Relaxed structures from a DFT study of a Si vacancy near the interface of HfO2 on Si(001)

They can include metastable forms and reference structures, such as a clean host or a free molecule. Learned potentials proposed many of the starting structures, and made any amorphous part.

A periodic cell (H8Hf78O180Si207), relaxed in HSE06:
473
Lattice="10.8885 10.8885 0 -10.8885 10.8885 0 -0.3885 -0.5417 31.6355" pbc="T T T"
O -4.373 9.588 -0.001
O 6.537 9.608 0.032
O 1.366 9.354 0.189
O 1.359 20.241 0.205
O 1.205 4.14 0.323
O 1.203 15.031 0.331
Si -3.232 8.398 0.409
Si 7.666 8.409 0.432
Si 0.189 10.474 0.411
Si 0.188 21.367 0.428
Si -5.484 10.738 0.471
Si 5.441 10.766 0.514
Si 2.42 3.071 0.577
Si 2.418 13.959 0.576
Si -0.003 5.187 0.673
Si 2.429 8.233 0.727
Si 5.863 15.845 0.75
Si -5.033 15.859 0.75
Si -0.007 16.076 0.679
Si 2.418 19.113 0.737
Si -3.423 14.071 0.79
Si 7.477 14.06 0.816
Si 1.255 1.313 1.713
Si -1.534 9.479 1.716
Si 9.361 9.487 1.748
Si 1.25 12.197 1.704
Si -4.173 6.796 1.91
Si 6.715 6.8 1.921
Si -6.93 9.514 1.908
Si 3.964 9.524 1.908
Si -4.325 12.232 1.903
Si -1.555 4.038 1.974
Si 3.997 4.1 1.956
Si 1.165 6.75 1.99
Si 6.586 12.235 1.964
Si -1.566 14.921 1.966
Si 3.999 14.982 1.957
Si 1.159 17.632 2.002
Si -0.132 2.606 3.19
Si -0.238 8.153 3.23
Si -8.315 10.905 3.212
Si -2.844 10.865 3.15
Si 2.568 10.906 3.21
Si 8.059 10.862 3.205
Si -0.143 13.488 3.178
Si -0.234 19.037 3.25
Si 2.608 5.441 3.304
Si -2.821 5.483 3.329
Si -5.582 8.124 3.256
Si 5.3 8.126 3.263
Si -5.653 13.55 3.326
Si 2.609 16.322 3.306
Si -2.826 16.361 3.329
Si 5.234 13.56 3.351
Si 1.219 4.016 4.573
Si -4.198 9.51 4.558
Si 1.176 9.522 4.55
Si 6.688 9.487 4.588
Si -1.509 12.187 4.579
Si 9.396 12.209 4.61
Si -4.241 14.949 4.612
Si 1.21 14.894 4.564
Si 6.651 14.97 4.619
Si 1.186 20.411 4.559
Si -1.487 6.812 4.689
Si 3.933 6.803 4.66
Si -6.994 12.203 4.667
Si 3.883 12.202 4.673
Si -1.49 17.683 4.695
Si 3.937 17.694 4.654
Si -2.868 13.565 5.944
Si -2.855 2.722 5.963
Si 2.546 2.688 6
Si -5.595 5.427 5.999
Si -0.11 5.405 5.965
Si 5.285 5.402 5.993
Si 7.995 8.121 6.014
Si -8.342 8.166 5.96
Si -2.882 8.172 5.988
Si 2.534 8.169 5.955
Si -5.574 10.838 5.953
Si -0.171 10.844 5.964
Si 5.309 10.841 5.957
Si 10.728 10.843 5.974
Si 2.53 13.575 6.002
Si -0.12 16.268 5.967
Si 1.183 1.327 7.336
Si -1.506 4.104 7.341
Si -4.236 6.81 7.341
Si 1.217 6.776 7.344
Si -6.949 9.499 7.318
Si 3.93 9.49 7.31
Si 9.361 9.488 7.342
Si -4.227 12.204 7.328
Si 1.169 12.205 7.341
Si 6.668 12.224 7.306
Si -1.506 14.912 7.315
Si 3.92 14.941 7.337
Si 1.219 17.652 7.325
Si 3.926 4.042 7.358
Si 6.654 6.721 7.374
Si -1.522 9.506 7.359
Si -0.168 2.709 8.678
Si 2.572 5.414 8.715
Si -2.842 5.514 8.719
Si -5.604 8.143 8.706
Si -0.155 8.141 8.709
Si 5.274 8.111 8.673
Si -8.328 10.845 8.663
Si -2.884 10.856 8.731
Si 2.574 10.86 8.661
Si 8.004 10.858 8.695
Si -5.602 13.541 8.707
Si -0.181 13.564 8.71
Si 5.317 13.588 8.671
Si -2.88 16.195 8.73
Si 2.571 16.301 8.705
Si -0.187 18.983 8.677
Si -1.523 1.355 10.03
Si -4.209 4.109 10
Si -9.7 9.477 9.993
Si 1.246 9.484 10.032
Si 6.622 9.474 10.03
Si -7.005 12.204 10.049
Si 3.94 12.212 10.007
Si 1.202 14.918 10.048
Si -1.531 17.596 10.045
Si 1.174 4.062 10.056
Si 3.969 6.744 10.064
Si -6.953 6.775 10.057
Si -4.276 9.512 10.1
Si -1.513 12.199 10.1
Si -4.207 14.787 10.146
Si -1.523 6.894 10.17
Si -0.143 -0.022 11.344
Si 2.52 2.671 11.405
Si -2.857 2.765 11.36
Si 5.321 5.341 11.408
Si -5.542 5.445 11.397
Si -0.155 5.442 11.437
Si -8.395 8.094 11.363
Si 2.609 8.133 11.388
Si 7.953 8.059 11.365
Si -5.718 10.811 11.437
Si 5.258 10.843 11.387
Si -0.058 10.89 11.395
Si 2.629 13.591 11.377
Si -0.195 16.222 11.422
Si -2.884 8.324 11.595
Si -2.914 13.341 11.619
Si 9.35 9.472 12.587
Si 6.601 12.316 12.624
Si 3.934 3.988 12.727
Si 1.278 6.772 12.741
Si 3.983 14.952 12.726
Si 1.197 17.597 12.732
Si 1.171 1.316 12.796
Si -1.516 4.081 12.804
Si 6.645 6.69 12.809
Si -4.244 6.803 12.831
Si -7.1 9.438 12.76
Si 3.927 9.473 12.801
Si 1.313 12.233 12.759
Si -1.524 14.842 12.823
Si -1.447 9.825 12.942
Si -4.37 11.87 13.04
Si 7.993 10.922 13.805
Si -0.115 8.194 13.991
Si -0.22 19.004 13.956
Si 2.663 5.384 14.109
Si -5.696 8.142 14.117
Si 5.251 8.053 14.145
Si -0.092 13.507 14.139
Si 5.301 13.596 14.122
Si 2.634 16.277 14.094
Si -0.134 2.73 14.171
Si -2.876 5.413 14.199
Si -8.387 10.84 14.19
Si 2.601 10.858 14.2
Si -5.673 13.512 14.156
Si -2.883 16.202 14.193
Si -4.276 9.913 14.77
Si -1.6 11.746 14.751
Si 6.686 9.587 15.149
Si -1.646 1.315 15.292
Si -1.448 6.863 15.385
Si -9.796 9.393 15.42
Si -1.442 17.624 15.403
Si 1.269 4.126 15.52
Si 1.234 9.393 15.474
Si 1.299 14.93 15.517
Si -4.266 4.041 15.575
Si -6.977 6.75 15.596
Si 3.985 6.657 15.63
Si -7.025 12.208 15.582
Si 3.999 12.215 15.558
Si -4.252 14.805 15.557
Si -2.84 8.57 16.192
Si -3.103 12.888 16.338
Si 8.109 8.333 16.433
Si -0.518 10.587 16.462
Si 10.314 10.587 16.553
Si -5.381 10.872 16.64
Si 1.966 18.479 16.637
Si 0.299 5.919 16.71
Si 2.055 7.567 16.67
Si 5.567 10.883 16.74
Si 0.323 16.724 16.69
Si 7.691 13.189 16.765
Si 2.864 2.994 16.904
Si 2.947 13.88 16.887
Si -5.729 5.246 17.029
Si 5.206 5.123 17.104
O -4.057 8.001 17.058
O -1.75 9.561 17.088
O -4.176 11.907 17.145
O 9.172 9.475 17.2
O 6.973 7.657 17.333
O 6.652 12.005 17.307
H -2.055 13.253 17.33
O 4.057 14.962 17.538
O 4.041 3.994 17.563
O -5.91 9.933 17.892
O -0.304 11.351 17.907
O -0.305 0.413 18.012
H -2.498 2.841 17.955
O 5.007 9.914 17.955
H 2.149 18.897 18.044
H 2.247 7.957 18.081
O -0.035 5.435 18.211
O -0.036 16.302 18.204
O 2.319 2.369 18.307
O 2.413 13.253 18.301
O -5.077 5.863 18.403
O 5.776 5.708 18.52
Hf -4.909 8.043 18.921
Hf 5.98 8.01 19.038
Hf -1.671 10.252 19.218
O -3.153 8.964 19.324
Hf 9.223 10.232 19.304
O 7.719 8.98 19.414
Hf 0.997 12.298 19.406
Hf 0.98 1.4 19.457
O -6.964 7.918 19.534
O -9.218 10.307 19.528
O 1.674 10.316 19.485
O 3.92 7.899 19.571
Hf -7.207 10.021 19.674
Hf 3.676 10.01 19.689
O -0.318 13.731 19.742
O -0.333 2.841 19.775
O -2.312 6.151 19.816
O -2.819 11.776 19.844
O 8.078 11.784 19.882
O -6.573 11.973 19.913
O 4.323 11.958 19.941
Hf -0.776 15.749 19.95
O -2.306 17.042 19.861
Hf -0.78 4.862 19.954
O -4.931 13.903 20.047
O 5.958 13.919 20.012
Hf -6.965 14.072 20.198
Hf 3.923 14.071 20.173
O -0.792 8.781 20.251
O -0.78 19.642 20.306
Hf -4.062 4.983 20.416
Hf -4.062 15.847 20.442
O 2.475 4.578 20.487
O 2.47 15.465 20.47
O -2.394 3.79 20.643
O 5.489 9.74 20.609
O -5.389 9.76 20.565
O -2.39 14.656 20.609
O 6.518 7.126 20.738
O -4.375 7.153 20.656
O -0.404 11.28 20.705
Hf -4.653 11.812 20.749
O -0.409 0.384 20.772
Hf 6.235 11.802 20.765
O 4.809 5.071 21.045
O 2.07 12.872 21.029
O 4.806 15.972 20.987
O 2.076 1.983 21.059
Hf 3.332 6.627 21.131
Hf -2.523 7.866 21.117
Hf 3.345 17.527 21.103
Hf -2.506 18.738 21.174
Hf -1.675 12.895 21.337
Hf -1.688 2.022 21.364
Hf 0.834 9.59 21.435
O 0.336 5.279 21.535
O 1.504 7.658 21.548
Hf -10.03 9.583 21.461
O 0.334 16.173 21.534
O -7.936 10.084 21.607
O 2.922 10.086 21.598
O 1.519 18.542 21.566
O -3.269 9.883 21.852
O 7.617 9.891 21.893
O -3.562 12.819 22.167
O 7.309 12.834 22.172
O -6.867 13.789 22.233
O 4.019 13.797 22.209
Hf 1.657 3.818 22.283
O -6.459 7.685 22.29
O 4.41 7.689 22.317
Hf 1.66 14.71 22.261
O -1.759 6.378 22.387
O -1.753 17.251 22.428
O -0.23 2.826 22.549
O -4.007 4.981 22.457
O -0.228 13.71 22.524
O -3.991 15.837 22.492
O -5.652 11.374 22.616
O 5.235 11.374 22.629
Hf -5.189 9.13 22.718
Hf 5.698 9.12 22.746
Hf -7.7 11.765 22.727
Hf 3.186 11.768 22.708
O -0.702 8.751 22.813
O -0.704 19.635 22.85
O 3.034 5.454 22.927
O 3.043 16.346 22.91
Hf 0.15 6.777 22.977
Hf 0.158 17.662 22.994
O -3.484 7.97 23.215
O 7.412 7.969 23.25
O -9.808 10.65 23.246
O 1.071 10.651 23.235
Hf -5.877 15.432 23.215
Hf 5.012 15.432 23.194
O -1.651 11.647 23.369
O 9.218 11.66 23.399
O 2.03 13.152 23.65
O 2.03 2.262 23.67
Hf -2.275 9.755 23.687
Hf 8.616 9.759 23.714
O 0.861 5.053 24.047
Hf -3.057 6.025 23.995
O 0.869 15.941 24.049
Hf -3.058 16.903 24.023
Hf 0.205 1.483 24.076
Hf -4.111 12.389 24.078
Hf 0.204 12.378 24.064
Hf 6.777 12.39 24.084
O 1.628 7.734 24.327
O 1.635 18.622 24.339
O -4.216 10.367 24.391
O 6.656 10.368 24.423
O -4.922 14.137 24.386
O 5.98 14.146 24.356
O -5.157 5.995 24.501
O 5.731 5.997 24.517
O -7.583 10.64 24.477
O 3.312 10.641 24.461
O -5.908 8.593 24.737
O -0.963 6.656 24.816
O 4.976 8.585 24.751
O -0.956 17.544 24.841
Hf 2.609 6 24.936
Hf 2.618 16.883 24.933
O 3.662 4.253 25.083
O 3.667 15.136 25.074
O -2.349 4.426 25.204
Hf 1.658 9.594 25.22
O -2.343 15.312 25.218
Hf -9.229 9.585 25.251
O 0.243 2.858 25.533
O 0.239 13.751 25.527
O -5.757 12.228 25.592
O 5.126 12.244 25.59
O -2.034 9.613 25.68
O 8.849 9.612 25.704
Hf -0.385 4.801 25.753
O -3.236 7.052 25.822
O -10.159 11.294 25.779
O 0.739 11.304 25.769
O -2.904 12.408 25.75
O 7.976 12.408 25.763
Hf -0.374 15.696 25.764
Hf -6.095 10.274 25.872
Hf 4.808 10.282 25.864
O -3.239 17.926 25.856
Hf -5.209 7.259 26.088
Hf 5.674 7.258 26.11
Hf -6.509 13.89 26.396
Hf 4.369 13.892 26.405
O 1.403 5.65 26.529
O -7.228 6.827 26.483
O 3.651 6.825 26.491
Hf -1.47 7.776 26.546
O 1.416 16.543 26.533
Hf -1.473 18.663 26.569
O 0.344 8.731 26.698
O 3.067 9.486 26.74
O 0.347 19.611 26.722
O -7.822 9.49 26.765
Hf -3.089 3.291 26.854
O -4.952 4.175 26.899
Hf -3.087 14.179 26.856
O -4.951 15.066 26.905
O -4.657 9.196 27.033
O 6.218 9.192 27.047
O 2.515 2.691 27.346
O -1.107 3.389 27.35
Hf -2.869 10.756 27.293
Hf 8.024 10.764 27.316
Hf 0.485 12.718 27.346
O 2.507 13.585 27.344
Hf 0.489 1.826 27.352
O -1.105 14.277 27.355
O -0.988 5.995 27.499
O -0.981 16.881 27.511
O -1.05 0.491 27.866
O -6.379 11.202 27.94
O 4.505 11.206 27.939
O -1.055 11.377 27.851
O -3.765 12.586 28.02
O 7.135 12.597 28.038
Hf 2.308 6.624 28.102
O -4.776 6.732 28.115
O 6.088 6.74 28.143
Hf 2.328 17.532 28.105
O -1.979 8.898 28.195
O 8.915 8.901 28.215
O -9.442 11.099 28.544
O 1.438 11.099 28.535
O -3.059 4.335 28.734
O 3.668 5.271 28.691
Hf -0.071 9.719 28.68
Hf 3.114 9.91 28.717
O -3.062 15.219 28.736
O 3.677 16.169 28.692
Hf -0.06 20.609 28.698
Hf -7.756 9.918 28.769
O -6.149 13.827 28.776
O 4.731 13.833 28.765
Hf -5.039 4.88 28.889
O 1.651 8.435 28.947
Hf -5.042 15.766 28.895
Hf -0.805 4.62 29.02
O -9.228 8.446 28.974
Hf -0.794 15.509 29.026
O 0.53 2.964 29.085
O 0.533 13.856 29.085
Hf 2.504 3.599 29.173
O 1.196 5.341 29.182
Hf -4.5 8.479 29.175
Hf 6.385 8.491 29.197
O -3.929 10.439 29.166
O 6.959 10.445 29.169
Hf 2.505 14.497 29.17
O 1.206 16.239 29.179
O -6.471 8.489 29.279
O 4.421 8.546 29.33
Hf -5.235 12.041 29.274
Hf 5.648 12.047 29.28
O -3.394 7.382 30.515
O 7.498 7.396 30.536
O -0.64 10.216 30.524
O 10.25 10.221 30.54
O -6.378 10.912 30.7
O -5.481 4.814 30.818
O 4.588 10.992 30.767
O -8.118 13.321 30.771
O 2.766 13.332 30.768
O -5.495 15.725 30.82
O -1.093 5.086 30.927
O -1.088 15.981 30.93
H 7.298 13.149 30.981
H -3.599 13.182 30.95
H 2.688 7.011 31.208
H 2.674 17.892 31.215

A periodic cell (H8Hf78O180Si207, charge -1, net moment 1 μB), relaxed in HSE06:
473
Lattice="10.8885 10.8885 0 -10.8885 10.8885 0 -0.3885 -0.5417 31.6355" pbc="T T T"
O -4.354 9.594 0.008
O 6.555 9.612 0.04
O 1.381 9.354 0.185
O 1.375 20.239 0.197
O 1.217 4.14 0.321
O 1.214 15.03 0.329
Si -3.221 8.395 0.412
Si 7.674 8.401 0.429
Si 0.198 10.467 0.413
Si 0.198 21.358 0.427
Si -5.455 10.748 0.491
Si 5.473 10.777 0.536
Si 2.426 3.063 0.579
Si 2.423 13.95 0.578
Si 0.006 5.184 0.675
Si 2.446 8.235 0.728
Si 0.001 16.071 0.68
Si 2.434 19.113 0.736
Si -3.409 14.065 0.797
Si 7.493 14.054 0.824
Si -5.023 15.849 0.75
Si 5.874 15.835 0.752
Si 1.261 1.305 1.716
Si -1.52 9.47 1.722
Si 9.374 9.471 1.744
Si 1.256 12.191 1.709
Si -4.164 6.79 1.912
Si 6.723 6.793 1.92
Si -6.915 9.514 1.909
Si 3.981 9.526 1.91
Si -4.3 12.231 1.926
Si -1.541 4.034 1.982
Si 4.008 4.089 1.955
Si 1.18 6.748 1.988
Si 6.614 12.233 1.988
Si -1.553 14.917 1.972
Si 4.01 14.969 1.956
Si 1.172 17.629 1.999
Si -0.122 2.599 3.197
Si -0.224 8.145 3.235
Si 8.081 10.844 3.211
Si -8.305 10.899 3.216
Si -2.825 10.856 3.164
Si 2.578 10.9 3.214
Si -0.134 13.482 3.186
Si 2.621 5.433 3.302
Si -2.812 5.477 3.333
Si -5.573 8.118 3.259
Si 5.312 8.12 3.265
Si -5.641 13.546 3.336
Si 2.618 16.313 3.304
Si -2.818 16.356 3.334
Si -0.222 19.027 3.251
Si 5.244 13.553 3.359
Si 1.235 4.008 4.576
Si -4.187 9.501 4.564
Si 1.187 9.516 4.557
Si 6.7 9.479 4.593
Si -1.496 12.18 4.591
Si 9.414 12.188 4.613
Si -4.23 14.945 4.621
Si 1.22 14.888 4.569
Si 6.66 14.962 4.625
Si 1.195 20.403 4.561
Si -1.476 6.804 4.694
Si 3.946 6.794 4.662
Si -6.984 12.196 4.673
Si 3.891 12.195 4.68
Si -1.48 17.676 4.699
Si 3.944 17.685 4.654
Si -2.85 2.692 5.954
Si 2.562 2.683 6.008
Si -5.591 5.418 6.001
Si -0.099 5.392 5.965
Si 5.297 5.398 6.002
Si 8.007 8.117 6.02
Si -2.872 8.163 5.993
Si 2.545 8.157 5.957
Si -5.564 10.831 5.959
Si -0.16 10.836 5.974
Si 5.316 10.829 5.962
Si 10.749 10.835 5.986
Si -2.86 13.558 5.953
Si 2.537 13.568 6.009
Si -0.113 16.261 5.973
Si 2.552 19.045 5.96
Si 1.21 1.315 7.35
Si -1.491 4.059 7.316
Si -4.229 6.796 7.339
Si 1.229 6.766 7.346
Si -6.943 9.486 7.317
Si 3.936 9.48 7.316
Si 9.373 9.486 7.35
Si -4.217 12.196 7.338
Si 6.666 12.213 7.316
Si -1.497 14.905 7.324
Si 3.922 14.936 7.345
Si 1.224 17.646 7.332
Si 3.942 4.034 7.37
Si 6.667 6.721 7.382
Si -1.514 9.497 7.367
Si 1.177 12.199 7.35
Si -0.15 2.693 8.683
Si -2.839 5.449 8.672
Si 2.585 5.407 8.721
Si -5.601 8.134 8.702
Si -0.15 8.123 8.709
Si 5.281 8.105 8.681
Si -8.293 10.842 8.683
Si -2.879 10.845 8.742
Si 2.571 10.842 8.669
Si 8.01 10.852 8.702
Si -5.58 13.539 8.723
Si -0.177 13.553 8.721
Si 5.304 13.571 8.684
Si -2.866 16.199 8.736
Si 2.571 16.294 8.716
Si -0.172 18.986 8.688
Si -1.514 1.35 10.036
Si -4.212 4.091 9.998
Si -9.679 9.48 10.002
Si 1.23 9.483 10.048
Si 6.622 9.475 10.04
Si 3.914 12.205 10.026
Si 1.202 4.038 10.064
Si 3.975 6.741 10.076
Si -6.948 6.769 10.06
Si -1.517 6.798 10.097
Si -4.27 9.487 10.098
Si -6.951 12.182 10.081
Si -1.51 12.192 10.113
Si 1.195 14.917 10.061
Si -1.522 17.604 10.054
Si -4.182 14.791 10.157
Si -0.126 -0.019 11.352
Si 2.562 2.66 11.418
Si -2.855 2.757 11.364
Si 5.337 5.341 11.417
Si -5.559 5.414 11.4
Si -0.14 5.415 11.429
Si -8.362 8.112 11.376
Si 2.601 8.126 11.394
Si 7.957 8.063 11.375
Si -0.114 10.845 11.428
Si 5.248 10.841 11.393
Si 2.575 13.56 11.409
Si -0.186 16.24 11.437
Si -2.882 8.174 11.478
Si -5.631 10.827 11.497
Si -2.883 13.359 11.637
Si 9.36 9.477 12.59
Si 6.596 12.313 12.627
Si 1.289 6.743 12.746
Si 3.958 14.928 12.726
Si 1.221 17.615 12.736
Si 1.192 1.321 12.802
Si 3.982 3.97 12.753
Si -1.512 4.075 12.805
Si 6.645 6.7 12.824
Si -4.258 6.773 12.818
Si -7.056 9.453 12.776
Si 3.907 9.48 12.806
Si -1.548 9.619 12.804
Si 1.227 12.226 12.808
Si -1.507 14.869 12.849
Si -4.222 11.869 13.117
Si 7.995 10.924 13.805
Si -0.145 8.159 13.944
Si -0.202 19.019 13.959
Si 2.684 5.37 14.11
Si 5.236 8.065 14.147
Si -5.654 8.16 14.138
Si 5.288 13.587 14.126
Si 2.661 16.3 14.101
Si -0.124 2.734 14.174
Si -2.881 5.407 14.196
Si -8.358 10.856 14.196
Si 2.568 10.864 14.199
Si -5.601 13.508 14.184
Si -0.111 13.562 14.228
Si -2.883 16.221 14.218
Si -4.224 9.939 14.782
Si -1.755 12.026 14.912
Si 6.683 9.59 15.148
Si -1.644 1.321 15.289
Si -1.461 6.865 15.382
Si -9.777 9.414 15.418
Si 1.13 9.449 15.431
Si -1.424 17.642 15.408
Si 1.272 4.137 15.526
Si 1.328 14.98 15.526
Si -4.272 4.037 15.57
Si 3.934 6.707 15.638
Si -6.95 6.765 15.598
Si -6.997 12.225 15.592
Si 3.979 12.212 15.563
Si -4.273 14.873 15.616
Si -2.836 8.593 16.189
Si 8.115 8.342 16.428
Si -0.605 10.706 16.428
Si 10.321 10.596 16.548
Si 1.99 7.639 16.642
Si -3.123 13.064 16.598
Si 1.992 18.509 16.636
Si 0.287 5.939 16.701
Si -5.353 10.9 16.663
Si 5.561 10.886 16.737
Si 0.347 16.759 16.703
Si 7.686 13.189 16.761
Si 2.871 3.01 16.907
Si 2.951 13.898 16.893
Si -5.72 5.246 17.036
Si 5.163 5.188 17.107
O -4.036 7.996 17.07
O -1.77 9.606 17.086
O 9.174 9.489 17.199
O -4.22 11.97 17.24
O 6.984 7.664 17.334
O 6.647 12.006 17.308
O 4.025 4.031 17.584
O 4.074 14.96 17.567
H -2.321 13.524 17.762
O -5.896 9.935 17.905
O -0.318 11.376 17.925
O -0.302 0.424 18.01
H -2.503 2.842 17.951
O 5.008 9.914 17.957
H 2.181 18.943 18.038
H 2.204 8.023 18.054
O -0.032 5.447 18.207
O -0.021 16.336 18.218
O 2.335 2.378 18.318
O 2.412 13.271 18.31
O -5.061 5.861 18.411
O 5.745 5.757 18.533
Hf -4.902 8.052 18.91
Hf 5.974 8.014 19.028
Hf -1.666 10.256 19.21
O -3.155 8.974 19.335
Hf 9.22 10.237 19.295
Hf 0.98 1.404 19.448
O 7.715 8.988 19.414
Hf 0.985 12.304 19.395
O -6.962 7.92 19.537
O -9.218 10.312 19.527
O 1.669 10.325 19.487
O 3.907 7.908 19.57
Hf -7.205 10.022 19.667
Hf 3.669 10.014 19.683
O -0.332 2.848 19.77
O -2.31 6.163 19.818
O -0.316 13.747 19.757
Hf -0.78 4.871 19.941
O -2.816 11.773 19.857
O 8.074 11.787 19.876
O -6.583 11.979 19.921
O 4.313 11.965 19.937
Hf -0.783 15.761 19.944
O -2.319 17.053 19.857
O -4.94 13.915 20.041
O 5.951 13.923 20.011
Hf -6.976 14.079 20.177
Hf 3.912 14.079 20.151
O -0.791 8.786 20.25
O -0.782 19.648 20.301
Hf -4.067 4.995 20.404
Hf -4.072 15.861 20.434
O 2.465 4.584 20.484
O 2.464 15.475 20.467
O -2.4 3.797 20.622
O -5.396 9.77 20.575
O 5.48 9.751 20.611
O -2.399 14.668 20.605
O 6.51 7.144 20.744
O -4.376 7.162 20.658
O -0.403 11.289 20.711
Hf -4.658 11.822 20.742
O -0.411 0.39 20.767
Hf 6.228 11.816 20.754
O 4.8 5.08 21.041
O 2.064 12.879 21.027
O 4.801 15.979 20.979
O 2.066 1.987 21.057
Hf 3.323 6.633 21.122
Hf -2.526 7.873 21.116
Hf 3.342 17.531 21.097
Hf -2.511 18.746 21.169
Hf -1.69 2.032 21.348
Hf -1.681 12.907 21.33
Hf 0.829 9.597 21.43
O 0.327 5.282 21.532
O 1.495 7.663 21.548
Hf -10.033 9.588 21.454
O 0.326 16.177 21.532
O -7.942 10.089 21.605
O 2.915 10.095 21.597
O 1.512 18.546 21.565
O -3.28 9.887 21.864
O 7.611 9.892 21.894
O -3.567 12.831 22.16
O 7.31 12.841 22.161
O -6.878 13.798 22.222
O 4.013 13.804 22.199
Hf 1.651 3.82 22.275
O -6.465 7.686 22.291
O 4.397 7.694 22.313
Hf 1.654 14.71 22.25
O -4.013 4.991 22.448
O -1.767 6.381 22.39
O -1.762 17.254 22.425
O -0.238 2.827 22.545
O -0.236 13.715 22.529
O -4.001 15.848 22.484
O -5.652 11.389 22.616
O 5.236 11.39 22.624
Hf -5.196 9.132 22.712
Hf 5.692 9.121 22.734
Hf -7.699 11.776 22.713
Hf 3.189 11.783 22.694
O -0.716 8.753 22.811
O -0.715 19.636 22.846
O 3.026 5.456 22.924
O 3.038 16.344 22.909
Hf 0.141 6.779 22.973
Hf 0.15 17.664 22.99
O -3.494 7.973 23.222
O -9.822 10.643 23.248
O 1.056 10.643 23.242
Hf -5.884 15.433 23.206
Hf 5.009 15.432 23.183
O 7.404 7.973 23.254
O -1.667 11.652 23.378
O 9.205 11.664 23.404
O 2.024 13.152 23.645
O 2.023 2.261 23.665
Hf -2.284 9.757 23.688
Hf 8.608 9.759 23.711
O 0.852 5.053 24.044
Hf -3.069 6.027 23.992
O 0.86 15.942 24.046
Hf -3.07 16.906 24.018
Hf 0.198 1.483 24.069
Hf -4.114 12.393 24.068
Hf 0.197 12.379 24.06
Hf 6.778 12.395 24.07
O 1.621 7.732 24.325
O 5.991 14.152 24.336
O 1.629 18.619 24.337
O -4.235 10.372 24.4
O 6.641 10.372 24.422
O -4.916 14.143 24.372
O -5.17 5.995 24.5
O 5.718 5.999 24.513
O -7.587 10.644 24.467
O 3.307 10.649 24.45
O -5.919 8.59 24.736
O 4.966 8.585 24.744
O -0.972 6.656 24.815
O -0.966 17.545 24.837
Hf 2.601 5.996 24.93
Hf 2.613 16.875 24.927
O 3.654 4.248 25.081
O 3.662 15.127 25.077
O -2.359 4.427 25.201
Hf -9.236 9.588 25.232
Hf 1.649 9.599 25.2
O -2.354 15.313 25.212
O 0.231 2.857 25.529
O 0.23 13.751 25.525
O -5.767 12.24 25.588
O 5.12 12.257 25.584
Hf -0.397 4.799 25.748
O -2.051 9.612 25.681
O 8.833 9.61 25.702
O -3.248 7.045 25.828
Hf 4.809 10.289 25.845
O -10.164 11.296 25.775
O 0.733 11.306 25.768
O -2.916 12.408 25.752
O 7.965 12.407 25.764
Hf -0.386 15.695 25.758
Hf -6.092 10.28 25.856
O -3.252 17.922 25.86
Hf -5.221 7.259 26.088
Hf 5.661 7.261 26.107
Hf -6.526 13.889 26.404
Hf 4.351 13.887 26.417
O 1.393 5.64 26.523
O -7.239 6.819 26.484
O 3.639 6.82 26.491
Hf -1.479 7.775 26.543
O 1.406 16.532 26.527
Hf -1.483 18.663 26.564
O 0.331 8.735 26.686
O -7.825 9.483 26.747
O 3.064 9.48 26.716
O 0.336 19.615 26.709
Hf -3.103 3.292 26.848
Hf -3.101 14.181 26.85
O -4.966 4.174 26.897
O -4.965 15.068 26.902
O -4.669 9.197 27.032
O 6.204 9.195 27.043
Hf 0.476 1.825 27.346
O 2.498 2.689 27.348
O -1.12 3.387 27.346
Hf -2.882 10.761 27.29
Hf 8.013 10.768 27.311
Hf 0.47 12.716 27.342
O 2.488 13.582 27.349
O -1.119 14.275 27.35
O -0.994 5.994 27.498
O -0.989 16.881 27.508
O -1.059 0.487 27.864
O -6.389 11.205 27.935
O 4.492 11.211 27.934
O -1.065 11.373 27.851
O -3.769 12.593 28.023
O 7.131 12.603 28.041
Hf 2.288 6.61 28.095
O -4.8 6.736 28.122
O 6.062 6.746 28.146
Hf 2.307 17.516 28.098
O -1.988 8.893 28.196
O 8.907 8.898 28.213
O -9.452 11.095 28.537
O 1.428 11.093 28.529
O -3.07 4.341 28.729
O 3.652 5.266 28.696
Hf -0.084 9.714 28.676
Hf -7.77 9.909 28.733
Hf 3.096 9.9 28.677
O -3.073 15.227 28.73
O 3.66 16.164 28.7
Hf -0.071 20.605 28.692
O -6.162 13.828 28.769
O 4.717 13.833 28.76
Hf -5.053 4.88 28.887
O 1.641 8.423 28.929
Hf -5.056 15.768 28.893
Hf -0.823 4.615 29.018
O -9.237 8.434 28.955
Hf -0.814 15.505 29.024
O 0.513 2.957 29.085
O 0.513 13.849 29.087
Hf 2.487 3.591 29.177
O 1.18 5.332 29.181
Hf -4.501 8.484 29.179
Hf 6.379 8.495 29.199
O -3.933 10.443 29.158
O 6.954 10.447 29.159
Hf 2.486 14.49 29.177
O 1.188 16.23 29.178
O -6.468 8.523 29.305
Hf -5.246 12.042 29.275
Hf 5.638 12.047 29.28
O 4.42 8.583 29.352
O -3.393 7.381 30.515
O 7.494 7.392 30.53
O -0.638 10.205 30.525
O 10.253 10.211 30.539
O -6.33 10.953 30.735
O -5.476 4.802 30.818
O 4.641 11.038 30.808
O -8.123 13.309 30.766
O 2.758 13.316 30.763
O -5.492 15.713 30.82
O -1.092 5.075 30.93
O -1.09 15.97 30.932
H 7.314 13.137 30.992
H -3.586 13.167 30.959
H 2.7 7.012 31.206
H 2.688 17.89 31.213
